Relaxed surfaces of Ca4SiN4 (P21/c)

Miller indices refer to the conventional cell with roughly a = 9.2 Å, b = 6.0 Å, c = 11.0 Å, beta = 116.4°. A slab's termination, or an adsorbate's site, needn't be the most stable one. Unless it was free, the lattice is the bulk crystal's, which may come from another functional.

A (001) slab (32 Ca, 32 N and 8 Si atoms), relaxed in r2SCAN:
72
Lattice="5.9581 0 0 0 9.1382 0 0 0 35.0179" pbc="T T F"
Ca 3.795 6.649 7.719
N 2.618 4.741 8.46
Ca 3.258 1.833 8.659
Ca 0.538 3.664 8.988
N 2.922 8.432 9.118
N 5.216 5.724 9.223
Ca 1.401 6.594 9.614
Si 3.825 4.738 9.735
N 1.564 1.703 10.059
N 4.468 3.17 10.181
Si 2.126 0.088 10.577
Ca 4.515 7.527 10.658
Ca 5.513 1.392 11.243
N 3.093 5.473 11.206
N 0.753 8.303 11.215
Ca 2.553 3.004 11.725
N 3.39 0.125 11.859
Ca 5.085 4.528 12.434
Ca 2.044 7.004 12.754
N 0.397 2.319 13.329
Ca 5.51 8.592 13.541
Ca 2.502 0.993 13.872
N 3.705 3.284 13.98
N 0.173 6.005 14.022
Si 5.089 2.361 14.584
Ca 1.53 4.044 14.629
N 1.457 8.335 14.945
N 4.493 0.805 15.178
Ca 4.429 5.094 15.484
Si 0.864 6.776 15.526
N 5.789 3.128 16.082
N 2.252 5.855 16.143
Ca 3.458 8.126 16.242
Ca 0.465 0.614 16.577
N 5.548 6.801 16.771
Ca 3.88 2.116 17.329
Ca 0.901 4.596 17.689
N 2.569 9.05 18.247
Ca 3.444 6.098 18.441
Ca 0.479 7.725 18.776
N 5.231 0.858 18.875
N 2.81 3.585 18.936
Ca 1.45 1.618 19.534
Si 3.843 9.074 19.492
N 1.514 5.907 19.84
N 4.436 7.516 20.073
Ca 4.509 2.669 20.389
Si 2.11 4.351 20.434
N 3.152 0.707 20.996
N 0.726 3.428 21.038
Ca 5.481 5.72 21.146
Ca 2.531 7.259 21.477
N 3.376 4.394 21.689
Ca 5.023 8.846 22.264
Ca 2.106 2.185 22.584
N 0.411 6.587 23.159
Ca 5.532 3.709 23.293
N 0.114 1.239 23.812
Ca 2.534 5.321 23.775
N 3.732 7.547 23.803
Si 5.105 6.624 24.441
Ca 1.536 8.324 24.359
N 1.489 3.542 24.837
N 4.543 5.01 24.959
Si 0.846 1.975 25.283
Ca 4.38 0.119 25.404
N 2.237 0.988 25.795
N 5.901 7.419 25.9
Ca 3.517 3.049 26.03
Ca 0.279 4.879 26.359
N 5.597 1.972 26.558
Ca 0.816 0.063 27.299

A (11-2) slab (48 Ca, 48 N and 12 Si atoms), relaxed in r2SCAN:
108
Lattice="10.9089 0 0 0.3369 12.2546 0 0 0 27.3591" pbc="T T F"
Ca 0.779 7.788 7.707
Ca 7.496 3.451 8.042
N 2.365 6.274 8.097
Ca 4.825 6.656 8.131
Ca 7.763 8.195 8.423
N 5.471 8.884 8.417
Ca 6.1 11.079 8.52
Ca 0.539 4.917 8.62
N 9.853 6.76 8.615
N 7.125 5.663 8.7
Ca 3.176 10.004 8.675
N 7.002 1.165 8.902
N 8.387 10.625 9.066
Ca 0.439 1.477 9.242
N 9.423 3.898 9.213
N 1.723 11.712 9.173
Si 8.212 0.048 9.259
Si 8.754 5.576 9.402
Si 2.452 6.781 9.788
N 1.744 8.443 9.819
Ca 10.85 10.52 9.88
N 4.382 11.428 10.219
N 9.444 0.458 10.339
N 2.569 1.8 10.388
N 4.084 6.529 10.388
Ca 5.072 1.394 10.491
Si 2.793 12.235 10.46
Ca 3.275 4.079 10.722
Ca 10.656 7.395 10.747
Ca 8.192 2.547 10.816
N 1.426 5.683 10.803
Ca 4.958 8.778 10.75
Ca 6.208 5.642 10.944
N 8.691 5.918 11.161
N 6.042 3.385 11.507
Ca 8.302 10.746 11.646
Ca 10.544 4.48 11.848
N 10.102 9.303 12.032
N 2.196 11.844 12.114
Ca 1.808 9.525 12.176
Ca 10.446 0.667 12.476
Ca 8.182 7.793 12.636
N 6.547 9.559 12.627
Ca 4.64 11.217 12.596
Ca 3.29 6.461 12.652
Ca 2.576 1.745 12.788
N 9.165 2.641 12.892
Si 5.208 3.007 12.997
N 3.884 8.725 12.975
N 4.941 1.218 13.052
N 3.689 3.919 13.107
Ca 7.795 4.606 13.327
N 6.157 6.792 13.468
Si 5.5 8.461 13.615
Si 10.146 9.766 13.744
N 9.49 11.435 13.891
Ca 7.514 1.366 14.032
N 0.712 2.054 14.252
N 10.369 4.754 14.307
Si 10.102 2.966 14.362
N 0.854 9.502 14.385
N 6.145 3.331 14.467
Ca 1.825 4.228 14.571
N 9.1 8.668 14.732
Ca 7.465 10.434 14.724
Ca 1.447 11.766 14.707
Ca 11.007 7.01 14.763
Ca 4.864 5.306 14.883
N 2.541 6.383 15.245
Ca 2.929 8.702 15.184
N 5.544 8.924 15.328
Ca 4.766 1.493 15.511
Ca 7.345 7.481 15.714
N 9.268 2.587 15.852
N 6.619 0.055 16.199
Ca 9.102 0.331 16.415
Ca 7.117 3.426 16.543
N 2.974 0.29 16.557
Ca 1.126 1.894 16.637
Ca 10.689 9.449 16.609
Ca 4.991 10.832 16.613
Ca 10.238 4.578 16.868
Si 1.944 5.992 16.899
N 1.831 4.172 16.971
N 5.866 5.515 17.02
N 0.654 11.698 16.971
N 0.356 6.799 17.14
Ca 4.796 7.707 17.479
N 2.993 9.784 17.54
Si 2.286 11.446 17.571
Si 6.556 0.397 17.957
N 5.887 2.074 18.146
Ca 3.962 4.495 18.118
Si 7.097 5.924 18.1
N 3.015 6.515 18.186
N 7.26 7.602 18.294
N 8.308 4.808 18.457
N 8.184 0.309 18.659
Ca 3.861 1.055 18.739
Ca 1.562 8.223 18.684
N 5.794 11.467 18.744
Ca 9.547 7.148 18.839
N 10.176 9.343 18.942
Ca 7.884 10.032 18.936
Ca 10.821 11.571 19.228
Ca 7.814 2.522 19.318
N 2.373 11.953 19.262
Ca 3.959 10.439 19.652

A (110) slab (48 Ca, 48 N and 12 Si atoms), relaxed in r2SCAN:
108
Lattice="10.9089 0 0 -4.0639 10.1702 0 0 0 29.1423" pbc="T T F"
Ca 0.355 2.085 7.713
N 1.889 3.8 7.953
Ca 0.646 7.194 7.966
Ca 3.816 5.123 8.073
N 3.847 9.587 8.178
Ca 5.797 0.108 8.289
Ca 6.248 9.001 8.499
Ca 7.037 3.164 8.845
N 1.371 0.245 8.941
N 9.293 1.981 8.947
N 5.793 6.587 8.892
N -0.463 5.522 8.971
Ca 8.285 6.5 9.138
Si 1.133 4.752 9.194
N -0.002 9.069 9.333
Si 8.333 0.603 9.419
N 2.171 6.229 9.462
Ca 2.899 2.338 9.648
Ca 3.883 7.824 9.751
N 4.796 3.975 9.901
Si -1.612 9.533 10.039
N 6.795 1.203 10.113
Si 5.787 5.457 10.249
Ca -1.334 3.779 10.411
N 7.431 4.788 10.474
N 5.201 9.781 10.571
N 1.098 3.744 10.652
Ca 0.149 1.215 10.789
Ca 0.195 7.142 10.85
N -2.255 8.056 10.851
Ca 5.066 0.008 11.325
N 2.735 0.576 11.425
Ca 3.087 5.03 11.353
N 5.142 6.23 11.711
Ca 6.388 3.014 11.786
Ca 6.305 8.298 11.945
Ca 8.144 0.574 12.396
Ca 7.993 5.916 12.516
N 9.458 2.527 12.638
N 0.847 8.288 12.828
Ca 0.581 3.764 12.964
Ca -1.537 8.881 12.976
N 5.881 0.784 13.44
Ca 3.288 7.619 13.451
Ca 3.338 1.688 13.572
N 2.496 5.162 13.705
N 7.122 4.098 13.787
N 5.061 9.16 13.838
Si 8.751 3.443 13.984
Ca 5.047 5.198 13.985
N -1.143 4.944 14.222
N 7.587 7.823 14.178
Si 1.116 9.484 14.169
Ca -0.334 1.05 14.584
Ca 0.671 6.52 14.558
N 1.48 2.626 14.92
Si 6.066 8.256 14.973
N -0.405 9.917 14.964
Ca 6.199 2.372 15.158
Si 2.495 4.127 15.158
N 2.121 8.58 15.304
N 8.75 2.408 15.437
N 4.124 3.472 15.356
Ca 7.908 5.881 15.57
N 5.365 6.786 15.703
Ca 3.894 10.121 15.692
Ca -0.244 3.806 16.179
Ca -2.19 8.859 16.167
N 6.335 9.452 16.315
N 1.788 5.043 16.505
Ca 3.253 1.654 16.626
Ca 3.102 6.996 16.746
Ca 0.877 9.442 17.198
N 6.104 1.339 17.431
Ca 4.858 4.556 17.356
N -2.398 6.994 17.718
Ca 8.158 2.54 17.789
Ca 6.179 7.562 17.817
Ca 0.142 0.428 18.292
N -1.472 9.684 18.291
Ca 0.188 6.354 18.354
N -0.761 3.826 18.49
N 1.981 7.959 18.572
N 3.815 2.781 18.668
Ca 1.671 3.791 18.731
Si 5.459 2.113 18.893
N 4.451 6.367 19.029
Si -2.115 8.207 19.103
N 6.45 3.594 19.242
Ca 3.299 9.916 19.391
Ca 8.346 5.232 19.494
N 9.075 1.341 19.681
Si 2.913 6.967 19.724
N 7.184 8.671 19.81
Si -0.796 2.818 19.949
Ca 2.961 1.07 20.004
N 0.8 2.048 20.172
N 1.952 5.588 20.195
N -1.034 7.325 20.202
N 5.453 0.983 20.251
Ca 4.209 4.406 20.298
Ca 0.934 8.739 20.643
Ca 5.449 7.461 20.853
N 3.335 8.153 20.964
Ca 7.43 2.447 21.069
Ca 10.599 0.375 21.177
N 9.357 3.77 21.19
Ca -0.019 5.485 21.43

A (100) slab (32 Ca, 32 N and 8 Si atoms), relaxed in r2SCAN:
72
Lattice="5.9581 0 0 0 10.9521 0 0 0 30.0846" pbc="T T F"
Ca 4.602 3.449 7.504
Ca 4.336 8.925 7.504
N 3.073 5.082 7.893
N 5.864 10.558 7.893
Ca 1.768 1.072 8.077
Ca 1.211 6.548 8.077
N 0.714 3.124 8.484
N 2.265 8.6 8.484
Si 2.197 3.969 8.986
Si 0.782 9.445 8.986
N 3.399 2.673 9.379
N 5.538 8.149 9.379
Ca 5.297 1.063 9.738
Ca 3.64 6.54 9.738
N 1.638 5.157 10.222
N 1.341 10.633 10.222
Ca 5.563 3.956 10.549
Ca 3.374 9.433 10.549
Ca 2.408 1.53 11.258
Ca 0.571 7.006 11.258
N 4.372 0.237 11.772
N 4.565 5.714 11.772
N 0.364 2.505 12.266
Ca 2.567 4.467 12.273
N 2.615 7.982 12.266
Ca 0.412 9.943 12.273
Si 5.004 1.48 12.868
Si 3.934 6.956 12.868
N 3.663 2.497 13.4
N 5.274 7.973 13.4
Ca 5.118 4.377 13.845
Ca 3.819 9.853 13.845
N 5.692 0.48 14.241
N 3.245 5.956 14.241
Ca 1.514 2.125 14.362
Ca 1.465 7.601 14.362
Ca 4.444 1.923 15.723
Ca 4.493 7.399 15.723
N 0.266 3.568 15.844
N 2.713 9.044 15.844
Ca 2.139 5.147 16.24
Ca 0.84 10.623 16.24
N 2.295 1.551 16.685
N 0.684 7.027 16.685
Si 0.955 2.568 17.216
Si 2.025 8.044 17.216
N 5.594 1.542 17.818
Ca 5.546 5.057 17.812
N 3.343 7.018 17.818
Ca 3.391 10.533 17.812
N 1.586 3.81 18.313
N 1.393 9.286 18.313
Ca 3.55 2.518 18.826
Ca 5.387 7.994 18.826
Ca 0.395 0.091 19.536
Ca 2.584 5.567 19.536
N 4.618 4.367 19.863
N 4.32 9.843 19.863
Ca 0.661 2.984 20.346
Ca 2.318 8.46 20.346
N 2.559 1.375 20.706
N 0.42 6.851 20.706
Si 3.761 0.079 21.099
Si 5.176 5.555 21.099
N 5.244 0.924 21.6
N 3.693 6.4 21.6
Ca 4.19 2.976 22.008
Ca 4.747 8.452 22.008
N 0.094 4.442 22.191
N 2.885 9.918 22.191
Ca 1.356 0.599 22.58
Ca 1.623 6.075 22.58
